Relaxed structures from a DFT study of a Si dangling bond (backed by two O and one Si) near the interface of SiO2 on Si(110)

They can include metastable forms and reference structures, such as a clean host or a free molecule. Learned potentials proposed many of the starting structures, and made any amorphous part.

A reaction's end (ClH5O73Si152), relaxed in HSE06:
231
Lattice="10.8886 0 0 0 11.5491 0 -0.1241 0.8352 31.0585" pbc="T T T"
Si 1.502 0.298 0.641
Si 1.508 4.078 0.551
Si 7.92 2.149 0.659
Si 2.851 6.026 0.703
Si 7.946 6.072 0.665
Si 1.427 7.884 0.681
Si 2.72 9.851 0.73
Si 2.898 2.189 0.792
Si 8.048 9.921 0.826
Si 6.612 0.206 0.863
Si 6.668 4.122 0.878
Si 6.669 8.024 0.867
Si 0.019 4.107 2.447
Si 0.008 0.287 2.51
Si 9.501 2.19 2.454
Si 9.515 6.034 2.465
Si -0.01 7.95 2.561
Si 9.536 9.899 2.629
Si 4.063 6.034 2.716
Si 3.99 9.875 2.713
Si 5.337 0.243 2.79
Si 4.051 2.202 2.807
Si 5.395 4.115 2.805
Si 5.375 7.986 2.789
Si 1.295 0.277 4.515
Si 8.184 2.191 4.462
Si 1.286 4.124 4.478
Si 8.189 6.039 4.467
Si 1.298 7.96 4.536
Si 6.821 0.266 4.588
Si 2.633 2.203 4.628
Si 6.839 4.118 4.609
Si 2.651 6.04 4.57
Si 6.83 7.966 4.604
Si 2.635 9.893 4.594
Si 8.182 9.895 4.562
Si 9.506 2.196 6.421
Si 10.853 4.127 6.426
Si 9.503 6.051 6.429
Si 5.429 0.277 6.484
Si 10.859 0.275 6.458
Si 4.064 2.204 6.492
Si 5.437 4.124 6.494
Si 4.065 6.043 6.462
Si 5.43 7.97 6.494
Si 10.86 7.969 6.473
Si 4.063 9.898 6.474
Si 9.514 9.897 6.488
Si 8.146 2.203 8.35
Si 1.348 4.129 8.345
Si 1.356 0.278 8.371
Si 6.786 0.279 8.399
Si 2.711 2.206 8.402
Si 6.79 4.128 8.406
Si 2.715 6.051 8.384
Si 8.142 6.057 8.357
Si 1.359 7.975 8.382
Si 6.782 7.978 8.416
Si 2.717 9.902 8.404
Si 8.142 9.901 8.392
Si -0.007 0.28 10.292
Si 5.431 0.283 10.318
Si 4.073 2.208 10.315
Si 9.52 2.205 10.264
Si -0.014 4.137 10.266
Si 5.434 4.133 10.321
Si 4.08 6.059 10.303
Si 9.519 6.064 10.269
Si 0 7.982 10.306
Si 5.436 7.984 10.344
Si 4.076 9.906 10.332
Si 9.526 9.903 10.292
Si 2.701 2.211 12.216
Si 8.16 2.208 12.186
Si 1.358 4.149 12.182
Si 6.808 4.141 12.225
Si 2.725 6.067 12.216
Si 8.164 6.07 12.194
Si 1.365 7.989 12.237
Si 8.175 9.908 12.209
Si 1.356 11.826 12.218
Si 6.808 11.824 12.221
Si 6.803 7.997 12.266
Si 2.725 9.913 12.262
Si 4.097 2.199 14.101
Si 9.563 2.215 14.068
Si 5.436 4.131 14.136
Si 0.001 4.15 14.094
Si 4.104 6.087 14.125
Si 9.527 6.083 14.103
Si 9.531 9.902 14.125
Si 0.004 11.829 14.142
Si 5.449 11.84 14.14
Si 0.011 7.993 14.164
Si 5.442 8.009 14.205
Si 4.066 9.92 14.214
Si 1.48 4.128 15.92
Si 2.788 2.188 16.028
Si 8.273 2.229 15.999
Si 6.834 4.113 16.021
Si 2.731 6.09 16.018
Si 8.11 6.077 15.974
Si 8.114 9.913 15.995
Si 6.867 11.889 16.016
Si 1.315 7.994 16.139
Si 1.351 11.866 16.08
Si 6.73 8.006 16.19
Si 2.697 9.92 16.165
Si 0.202 4.193 17.823
Si 9.53 5.94 17.804
Si 4.158 2.216 17.944
Si 9.674 2.333 17.919
Si 4.065 5.999 17.944
Si 9.413 9.999 17.912
Si 5.538 11.871 17.935
Si 5.499 4.133 17.959
Si 10.674 7.987 17.979
Si -0.008 11.818 18.02
Si 4.09 10.068 18.1
Si 5.297 7.969 18.168
O 8.638 2.768 19.129
O 8.62 5.509 19.113
H 3.282 2.207 19.151
O 1.047 4.302 19.247
O 8.421 10.195 19.205
O 6.403 4.127 19.343
O 3.157 5.882 19.31
O 0.9 11.535 19.365
O 6.371 11.796 19.354
O 3.372 10.648 19.486
O 6.054 7.661 19.615
Si 7.979 4.138 19.694
Si 1.94 5.284 20.172
Si 0.57 7.978 20.162
Si 7.385 10.887 20.219
Si 1.956 10.712 20.276
O 1.639 9.138 20.457
O 1.066 6.539 20.701
Si 6.087 8.2 21.135
O 6.651 9.712 21.055
O 8.271 4.134 21.256
Cl 9.865 8.554 21.282
O 8.073 11.871 21.3
O 2.471 4.479 21.45
O 1.917 11.409 21.724
O 4.607 8.262 21.806
O 6.929 7.225 22.136
O 4.904 3.917 22.347
O 3.026 2.06 22.352
Si 3.311 3.639 22.515
Si 8.679 4.564 22.737
Si 7.665 0.789 22.793
O 6.567 1.964 22.778
Si 2.027 0.933 22.932
O 9.113 6.12 22.867
O 9.912 3.669 23.243
Si 8.031 7.235 23.342
O 0.647 1.633 23.406
Si 6.035 3.358 23.374
Si 4.388 8.34 23.408
O 8.978 1.232 23.593
O 7.313 4.322 23.586
O 8.33 8.82 23.586
O 6.968 11.126 23.561
O 3.123 9.253 23.767
Si 10.164 2.246 23.973
O 2.894 4.007 24.043
O 4.064 6.86 23.999
O 5.731 8.935 24.098
O 2.631 11.746 24.245
Si 7.145 9.706 24.263
H 0.317 9.197 24.598
O 0.733 10.055 24.668
O 5.295 3.224 24.816
Si 2.333 10.242 24.774
O 7.751 6.774 24.892
Si 3.857 3.767 25.333
Si 3.565 6.677 25.533
O 10.098 2.5 25.58
O 1.962 6.929 25.65
O 7.512 9.97 25.808
O 10.246 7.109 25.924
O 3.968 5.206 26.07
Si 8.77 6.428 26.104
O 9.042 4.838 26.152
O 3.227 2.662 26.309
O 2.845 10 26.296
H 6.547 0.73 26.355
O 4.323 7.815 26.379
Si 0.763 7.006 26.728
Si 9.451 3.4 26.76
Si 6.696 10.911 26.851
Si 4.028 9.236 27.094
O 5.262 10.243 27.069
O 8.124 2.765 27.448
O 8.122 7.005 27.463
O 1.371 1.276 27.61
Si 2.638 2.261 27.744
O 0.854 5.738 27.695
O 0.955 8.28 27.687
O 10.476 3.555 28.005
O 7.46 10.907 28.273
O 9.862 12.013 28.383
O 2.167 3.611 28.507
O 9.653 9.419 28.537
O 3.741 1.48 28.636
Si 0.784 4.438 28.621
O 3.804 8.826 28.648
O 7.366 4.926 28.742
Si 7.447 3.332 28.807
Si 7.396 6.523 28.812
Si 0.538 12.093 28.779
O 5.926 2.821 28.892
O 5.886 7.106 28.884
Si 0.328 9.157 28.869
O 1.096 10.581 28.937
Si 8.913 10.808 28.915
Si 4.791 2.047 29.721
Si 4.734 7.952 29.651
O 8.295 2.901 30.13
O 8.269 6.961 30.116
O 0.679 1.296 30.206
O 0.554 4.836 30.171
O 0.466 8.487 30.33
O 3.755 6.954 30.466
O 8.83 10.885 30.52
O 5.502 0.886 30.588
H 3.537 10.691 30.648
O 3.986 3.025 30.723
O 5.492 8.961 30.657
H 5.585 5.011 30.806
